Relaxed structures from a DFT study of interstitial H near the interface of Si3N4 on the polar faces of GaN

They can include metastable forms and reference structures, such as a clean host or a free molecule. Learned potentials proposed many of the starting structures, and made any amorphous part.

A periodic cell (Ga150H43N292Si100, charge -1), relaxed in HSE06:
585
Lattice="11.0371 11.4701 0 -11.9201 11.4701 0 -0.2932 -0.2245 23.9293" pbc="T T T"
H 7.272 10.288 0.028
H -4.033 10.27 0.056
N 9.726 12.708 0.445
N 0.025 6.642 0.537
N -0.383 18.1 0.567
N -2.291 4.414 0.678
N 0.772 3.581 0.827
N 2.161 8.87 0.849
N -7.166 11.102 0.768
N 4.3 11.094 0.772
N 6.557 13.439 0.817
N -8.052 14.209 0.816
N 3.402 14.183 0.829
N -2.678 15.893 0.781
N -5.744 16.44 0.754
N 5.69 16.451 0.753
N 1.737 20.335 0.847
N -1.37 21.108 0.799
N 3.069 5.787 0.877
N -3.17 7.363 0.937
N -6.205 8.085 0.911
N 5.277 8.082 0.895
N -0.956 9.658 0.856
N -10.222 11.914 0.855
N 1.238 11.922 0.91
N -1.82 12.724 0.933
N -4.908 13.44 0.851
N 0.366 15.032 0.875
N 2.629 17.249 0.906
N 7.425 10.406 1.016
N -3.6 18.832 0.953
N -4.034 10.396 1.055
Ga 8.301 13.975 1.25
Ga 9.239 10.973 1.322
Ga 0.413 1.692 1.352
Ga -0.523 4.888 1.408
Ga 4.782 6.252 1.389
Ga 1.786 7.038 1.36
Ga -1.343 7.861 1.368
Ga 0.829 10.202 1.422
Ga 6.087 11.741 1.44
Ga -8.529 12.392 1.44
Ga -0.082 13.139 1.447
Ga -3.153 13.939 1.377
Ga -6.201 14.647 1.427
Ga 5.249 14.644 1.404
Ga 4.323 17.738 1.427
Ga 1.358 18.506 1.387
Ga -1.766 19.306 1.364
Ga 0.411 21.662 1.395
Ga 2.597 4.091 1.454
Ga -3.632 5.568 1.452
Ga 3.919 9.341 1.491
Ga -7.55 9.352 1.496
Ga -2.238 11.009 1.487
Ga -5.363 11.738 1.457
Ga 2.928 12.377 1.471
Ga 2.157 15.551 1.49
Ga -0.917 16.331 1.475
Ga -4.046 17.032 1.494
Ga -4.473 8.622 1.585
Ga 7.009 8.617 1.57
N 0.36 1.747 3.332
N -2.675 2.507 3.268
N -0.507 4.833 3.331
N -1.368 7.841 3.333
N 9.228 10.941 3.303
N -1.802 19.319 3.329
N 2.574 4.003 3.399
N -3.6 5.55 3.377
N 4.829 6.316 3.374
N 1.697 7.089 3.351
N -7.563 9.37 3.418
N 3.918 9.364 3.413
N 0.817 10.123 3.401
N -5.38 11.662 3.422
N 6.099 11.666 3.398
N -8.438 12.426 3.397
N 3.049 12.42 3.424
N -0.051 13.223 3.448
N -3.154 14.005 3.405
N -6.266 14.737 3.388
N 5.218 14.734 3.369
N 2.146 15.477 3.435
N -0.932 16.303 3.393
N -4.036 17.032 3.412
N 4.383 17.79 3.398
N 1.26 18.566 3.373
N 0.38 21.599 3.369
N -4.477 8.608 3.489
N 7.011 8.618 3.473
N -2.266 10.903 3.453
Ga 6.575 13.467 3.95
Ga 0.808 3.514 3.989
Ga -2.263 4.271 3.976
Ga 3.036 5.808 3.967
Ga -0.046 6.599 4.017
Ga -3.123 7.334 4.026
Ga 2.128 8.862 4.026
Ga -0.939 9.635 4.031
Ga 7.462 10.432 4.009
Ga -10.229 11.928 3.979
Ga 1.254 11.923 4.021
Ga -1.824 12.716 4.016
Ga 9.657 12.71 3.989
Ga -4.915 13.467 4.002
Ga -8.016 14.21 4.029
Ga 3.469 14.204 4.043
Ga -2.702 15.752 4.035
Ga -5.809 16.503 4.031
Ga 5.667 16.5 4.023
Ga 2.593 17.279 3.993
Ga -0.482 18.075 4.041
Ga -3.559 18.813 4.031
Ga 1.688 20.338 4.028
Ga -1.381 21.12 3.982
Ga -6.248 8.085 4.069
Ga 5.236 8.081 4.054
Ga -4.03 10.419 4.062
Ga -7.128 11.164 4.059
Ga 4.354 11.157 4.059
Ga 0.384 14.982 4.05
N 0.812 3.51 5.947
N -2.261 4.273 5.93
N 3.029 5.802 5.939
N 6.571 13.456 5.927
N -1.387 21.119 5.943
N -1.382 1.223 5.954
N -5.36 5.031 5.966
N -0.062 6.576 5.965
N -3.134 7.34 5.97
N -6.253 8.095 6.005
N 5.234 8.093 5.991
N -9.346 8.877 5.978
N 2.14 8.869 5.977
N -0.938 9.635 5.985
N -4.036 10.409 6.009
N 7.46 10.415 5.962
N -7.139 11.16 6.007
N 4.353 11.156 6.004
N -10.23 11.928 5.957
N 1.26 11.921 5.997
N -1.823 12.696 6.002
N -4.923 13.453 5.973
N -8.019 14.213 5.982
N 3.468 14.212 5.994
N 0.379 14.991 6.003
N -2.697 15.759 5.984
N -5.801 16.504 5.975
N 2.585 17.278 5.962
N -0.502 18.06 5.987
N -3.571 18.82 5.973
Ga 0.383 1.732 6.617
Ga -2.713 2.491 6.58
Ga 2.578 4.024 6.593
Ga -0.497 4.784 6.586
Ga -3.591 5.549 6.564
Ga -6.692 6.298 6.605
Ga 4.787 6.299 6.599
Ga 1.718 7.079 6.587
Ga -1.372 7.868 6.614
Ga -4.476 8.618 6.593
Ga 7.009 8.626 6.58
Ga -7.584 9.373 6.619
Ga 3.903 9.368 6.61
Ga 0.821 10.146 6.637
Ga -10.667 10.153 6.621
Ga -2.26 10.911 6.622
Ga 9.22 10.912 6.611
Ga -5.368 11.677 6.624
Ga 6.125 11.678 6.599
Ga -8.474 12.436 6.622
Ga 3.015 12.432 6.633
Ga -0.056 13.201 6.638
Ga -3.156 13.964 6.6
Ga -6.25 14.716 6.604
Ga 5.239 14.711 6.594
Ga 2.146 15.496 6.619
Ga -0.932 16.266 6.621
Ga -4.034 17.03 6.583
Ga 1.276 18.558 6.605
Ga -1.813 19.352 6.615
N -2.718 2.492 8.534
N -0.488 4.784 8.539
N -3.598 5.559 8.502
N 4.788 6.287 8.547
N 1.717 7.08 8.529
N -4.485 8.62 8.536
N 7 8.626 8.525
N 3.899 9.353 8.55
N 5.231 14.703 8.546
N -4.043 17.04 8.519
N 1.275 18.558 8.548
N 0.388 1.725 8.591
N 2.576 4.016 8.553
N -6.69 6.285 8.553
N -1.372 7.895 8.561
N -7.59 9.355 8.56
N -10.664 10.146 8.595
N 0.822 10.143 8.605
N -2.266 10.905 8.587
N 9.216 10.906 8.574
N -5.38 11.662 8.583
N 6.111 11.661 8.562
N -8.476 12.435 8.579
N 3.014 12.434 8.587
N -0.047 13.199 8.615
N -3.165 13.97 8.558
N -6.259 14.71 8.555
N 2.143 15.489 8.577
N -0.924 16.265 8.572
N -1.811 19.375 8.566
Ga -2.274 4.294 9.124
Ga -0.054 6.593 9.132
Ga -3.146 7.347 9.123
Ga -6.249 8.08 9.143
Ga 5.239 8.079 9.139
Ga -2.716 15.773 9.136
Ga -3.585 18.825 9.135
Ga -1.391 1.224 9.191
Ga 0.833 3.51 9.233
Ga -5.35 5.013 9.155
Ga 3.014 5.796 9.193
Ga 2.14 8.85 9.21
Ga -9.348 8.858 9.229
Ga -4.038 10.394 9.192
Ga 7.446 10.394 9.191
Ga -7.165 11.139 9.185
Ga 4.325 11.136 9.178
Ga -1.833 12.697 9.194
Ga 6.555 13.444 9.187
Ga -4.931 13.45 9.192
Ga -8.026 14.219 9.216
Ga 3.462 14.217 9.221
Ga -5.793 16.488 9.164
Ga 2.572 17.271 9.208
Ga -0.495 18.074 9.156
Ga -0.932 9.674 9.281
Ga -10.215 11.91 9.278
Ga 1.271 11.912 9.283
Ga 0.396 14.984 9.252
Ga -1.374 21.147 9.292
N -2.283 4.33 11.048
N -3.141 7.368 11.035
N -1.416 1.235 11.132
N -5.339 4.976 11.104
N 3.005 5.796 11.137
N -0.065 6.624 11.05
N -6.241 8.043 11.079
N 5.253 8.039 11.075
N -7.206 11.086 11.121
N 4.284 11.083 11.114
N -1.858 12.711 11.135
N -2.722 15.812 11.059
N -5.779 16.449 11.114
N -0.506 18.105 11.077
N -3.576 18.841 11.05
N 0.826 3.521 11.23
N -9.342 8.827 11.188
N 2.153 8.817 11.158
N -4.056 10.391 11.163
N 7.432 10.386 11.162
N -4.934 13.431 11.159
N 6.553 13.422 11.154
N -8.028 14.222 11.171
N 3.459 14.222 11.174
N 2.559 17.275 11.153
N -0.925 9.735 11.311
N -10.208 11.89 11.255
N 1.281 11.896 11.262
N 0.389 14.999 11.251
N -1.37 21.206 11.328
Ga -0.522 4.858 11.644
Ga -2.705 2.554 11.693
Ga -3.61 5.613 11.709
Ga -6.681 6.245 11.699
Ga 4.796 6.247 11.701
Ga -1.392 7.89 11.72
Ga -4.486 8.581 11.696
Ga 7 8.579 11.715
Ga -7.556 9.275 11.749
Ga 3.933 9.27 11.738
Ga -5.45 11.628 11.714
Ga 6.039 11.617 11.718
Ga -3.15 14.033 11.684
Ga -0.963 16.336 11.662
Ga -4.051 17.087 11.727
Ga 0.351 1.705 11.84
Ga 1.669 7.043 11.798
Ga -0.089 13.178 11.842
Ga -6.259 14.685 11.773
Ga 5.229 14.679 11.771
Ga 1.225 18.518 11.834
Ga -1.835 19.363 11.755
Ga 2.601 4.048 11.914
Ga -2.353 10.996 11.852
Ga 9.127 10.995 11.87
Ga -8.44 12.428 11.863
Ga 3.054 12.425 11.861
Ga 2.169 15.521 11.921
Ga -10.555 10.103 12.011
Ga 0.936 10.094 11.974
H 0.215 1.503 13.384
H -8.22 12.578 13.443
H 3.33 12.584 13.442
H -0.244 12.989 13.385
N -2.529 2.932 13.546
N -2.988 14.422 13.53
N -0.69 5.181 13.575
N -3.403 5.753 13.624
N -6.453 6.09 13.589
N 5.014 6.088 13.595
N -1.5 7.798 13.612
N -4.508 8.265 13.581
N 6.984 8.265 13.606
N -5.819 11.505 13.551
N 5.678 11.463 13.552
N -1.135 16.666 13.599
N -3.844 17.228 13.647
N 1.381 7.12 13.716
N -7.439 8.667 13.74
N 4.068 8.656 13.719
N -1.944 19.28 13.654
N 2.935 4.28 13.789
N 2.534 15.75 13.791
N 0.933 18.593 13.76
N 1.615 9.8 13.879
N -2.904 11.467 13.915
N 8.589 11.45 13.937
N -6.351 14.604 13.881
N 5.157 14.589 13.863
H -0.025 4.518 13.999
N -9.928 9.807 13.968
H -0.455 16.012 14.008
Si -2.328 4.555 14.07
Si -3.095 7.398 14.131
H -7.233 9.599 14.127
H 4.261 9.59 14.108
H 6.128 14.838 14.076
H -5.382 14.87 14.089
Si -2.771 16.029 14.085
Si -0.235 6.821 14.242
Si -5.996 7.601 14.18
Si 5.494 7.593 14.194
Si -3.533 18.865 14.176
Si 4.138 16.108 14.347
Si -0.686 18.301 14.294
Si 2.387 8.318 14.438
H -2.152 10.97 14.448
H 0.063 14.146 14.412
Si -7.387 16.119 14.354
H 0.448 2.626 14.462
H 9.329 10.958 14.489
Si 1.923 19.8 14.488
Si -4.52 11.188 14.61
Si 6.967 11.155 14.63
Si -6.299 12.826 14.592
Si 5.182 12.793 14.579
Si -3.07 13.184 14.681
Si 8.404 13.167 14.71
N 0.544 3.38 15.143
N 0.158 14.869 15.127
Si 0.953 10.58 15.167
Si 2.158 3.912 15.257
Si -10.605 10.574 15.268
N 6.83 12.825 15.287
N -4.641 12.85 15.289
Si 1.771 15.393 15.265
N 1.145 12.256 15.425
N -0.761 10.627 15.528
N -10.411 12.249 15.533
N -2.279 4.303 15.734
N -1.272 22.097 15.682
N -3.038 7.846 15.831
N -1.761 13.297 15.819
N -8.564 14.211 15.827
N 2.961 14.219 15.833
N -2.701 15.751 15.75
N -1.376 1.818 15.911
N -5.807 7.649 15.889
N 5.676 7.632 15.905
N -4.904 10.17 15.899
N 6.596 10.152 15.939
N 4.237 11.934 15.895
N -7.264 11.958 15.896
N -3.482 19.263 15.893
N -0.427 6.768 15.984
N -0.867 18.231 16.047
N 2.793 8.038 16.116
Si -0.484 12.25 16.14
Si -1.256 14.919 16.136
N -7.256 16.324 16.082
N 4.298 16.305 16.073
Si -0.869 3.442 16.164
N -8.69 8.029 16.173
Si 2.61 12.652 16.245
Si -0.112 0.776 16.302
Si -8.907 12.654 16.274
H -2.443 5.086 16.352
N 1.907 5.262 16.37
Si -4.461 8.583 16.414
H -2.88 16.522 16.379
N 1.542 16.737 16.399
Si 7.02 8.556 16.464
N 1.287 9.99 16.802
Si -1.704 7.565 16.865
Si -7.114 7.933 16.892
Si 4.345 7.931 16.87
N -10.237 9.979 16.898
Si -6.232 10.855 16.877
Si 5.276 10.857 16.923
Si -7.421 14.841 16.97
Si 4.137 14.812 16.962
Si -2.183 18.955 16.974
Si 0.456 5.751 17.134
H 6.009 13.501 17.069
H -5.496 13.6 17.102
Si 3.391 5.419 17.188
Si -0.366 10.156 17.158
Si 3.042 16.865 17.192
Si 0.082 17.235 17.154
Si -0.854 21.615 17.298
N -7.26 9.584 17.496
N 4.218 9.578 17.491
N -0.426 4.205 17.603
Si -8.989 9.153 17.597
Si 2.491 9.153 17.564
N -0.783 15.697 17.561
N 5.277 13.82 17.706
N -6.245 13.883 17.739
H -4.708 6.028 17.831
N -0.531 11.742 17.831
N -1.209 8.926 17.859
N -9.322 12.818 17.929
N 2.14 12.839 17.879
N -0.161 0.275 18.011
H -5.134 17.307 17.998
N -1.669 20.335 17.956
N -2.123 6.422 18.058
N 3.944 6.752 18.074
N -4.426 8.777 18.125
N -5.155 11.591 18.129
H -2.98 13.655 18.067
N 3.642 18.173 18.097
N 3.433 4.012 18.156
N 7.06 8.736 18.174
N 6.387 11.571 18.188
N 3.114 15.478 18.185
N -2.596 17.797 18.187
H -9.902 12.091 18.318
H 1.588 12.105 18.292
N 0.532 6.787 18.539
N 0.142 18.221 18.601
H 8.288 13.6 18.718
N -2.224 13.67 18.743
Si -3.585 5.979 18.78
Si -4.152 10.384 18.826
Si 7.35 10.334 18.894
Si -9.214 14.199 18.941
Si 2.298 14.199 18.904
Si -1.43 3.887 19.041
Si -1.786 15.364 18.962
Si -4.063 17.261 19.005
N -1.821 2.2 19.124
Si -1.529 12.174 19.142
Si -6.168 12.706 19.076
Si 5.423 12.749 19.161
N -3.131 4.424 19.331
Si -0.96 6.518 19.342
N -9.364 8.854 19.337
N 2.037 8.883 19.301
Si -1.118 0.667 19.431
N -2.522 10.727 19.358
Si -1.368 17.947 19.412
N 8.97 10.657 19.514
N -3.469 15.727 19.477
Si -1.406 9.333 19.56
Si -4.973 8.144 19.701
Si 6.488 8.081 19.748
Si -1.824 20.746 19.659
Si 4.15 6.338 19.801
Si 3.846 17.753 19.822
Si 1.498 7.318 19.909
N -6.983 11.36 19.937
N 4.529 11.366 19.945
Si 1.156 18.746 19.942
N 1.369 3.051 19.996
N 3.48 13.698 20.029
N -7.924 13.766 20.012
N 0.982 14.558 19.951
N -0.559 4.988 20.05
N -0.932 16.401 20.068
N -6.724 16.543 20.101
N 2.437 5.923 20.237
N -3.995 6.862 20.224
N 4.844 7.965 20.242
N 4.991 16.365 20.179
N -1.621 7.81 20.259
N -6.577 7.937 20.264
N 6.644 9.723 20.335
N -4.827 9.777 20.29
N 2.142 17.357 20.268
N -4.439 18.303 20.343
Si -4.361 4.037 20.442
N -5.492 13.815 20.422
N 5.985 13.939 20.373
N -2.019 19.226 20.355
N -0.091 9.963 20.534
Si 1.669 10.099 20.549
N -9.764 11.823 20.509
N 1.676 11.823 20.469
Si 1.12 4.699 20.595
Si -9.751 10.08 20.577
Si 0.742 16.146 20.632
N -0.458 21.368 20.577
Si -6.957 15.033 20.657
Si -6.707 9.724 20.805
Si 4.768 9.728 20.786
Si -8.132 12.235 20.786
Si 3.324 12.165 20.79
N -0.98 12.612 20.779
Si -3.971 14.675 20.759
Si 4.474 14.813 20.75
H -0.468 10.766 21.039
Si 0.678 13.133 20.963
N -0.476 0.943 21.146
Si 1.141 1.623 21.067
H -0.823 22.172 21.102
H -5.572 13.237 21.269
Si -2.801 7.389 21.444
N 0.625 7.422 21.542
H 0.058 8.266 21.513
Si -3.228 18.838 21.513
H -0.294 19.675 21.511
N 3.102 9.917 21.645
N 0.266 18.826 21.56
N -8.345 9.885 21.684
Si -2.411 13.165 21.68
Si -4.206 10.12 21.892
Si 7.255 10.085 21.925
N -3.493 11.756 22.134
N -4.117 4.306 22.175
N 7.928 11.75 22.154
N 0.758 4.86 22.307
N -1.946 6.042 22.342
N -3.309 8.741 22.302
N -4.417 15.525 22.265
N 0.375 16.291 22.345
N 8.214 8.756 22.353
N 5.509 10.136 22.396
N -5.943 10.163 22.379
N -7.802 12.429 22.45
N -7.283 15.082 22.365
N 4.058 15.09 22.395
N -2.353 17.495 22.41
Si -1.67 1.263 22.51
N 1.715 2.336 22.537
N -1.348 3.041 22.521
H 7.122 12.306 22.458
N 3.629 12.407 22.458
N 1.223 13.745 22.502
H -6.133 17.533 22.522
H -6.012 6.11 22.556
Si -0.189 6.261 22.639
N -1.712 14.523 22.601
Si -0.578 17.691 22.672
Si -2.508 4.406 22.833
H -4.104 12.184 22.841
Si -7.417 10.834 22.95
Si 4.036 10.825 22.948
Si -5.985 16.12 22.918
Si 5.331 16.185 22.931
Si 0.397 3.377 23.035
Si -8.428 13.91 23.023
Si 2.969 13.859 23.038
Si -2.865 15.862 22.964
Si -0.022 14.799 23.086
H -1.743 20.861 23.711
H -6.447 7.915 23.824
H 5.034 7.926 23.807
H 1.91 8.662 23.758
H -1.35 9.486 23.771
H 1.498 20.105 23.756
H -3.513 7.306 23.858
H -3.948 18.755 23.873
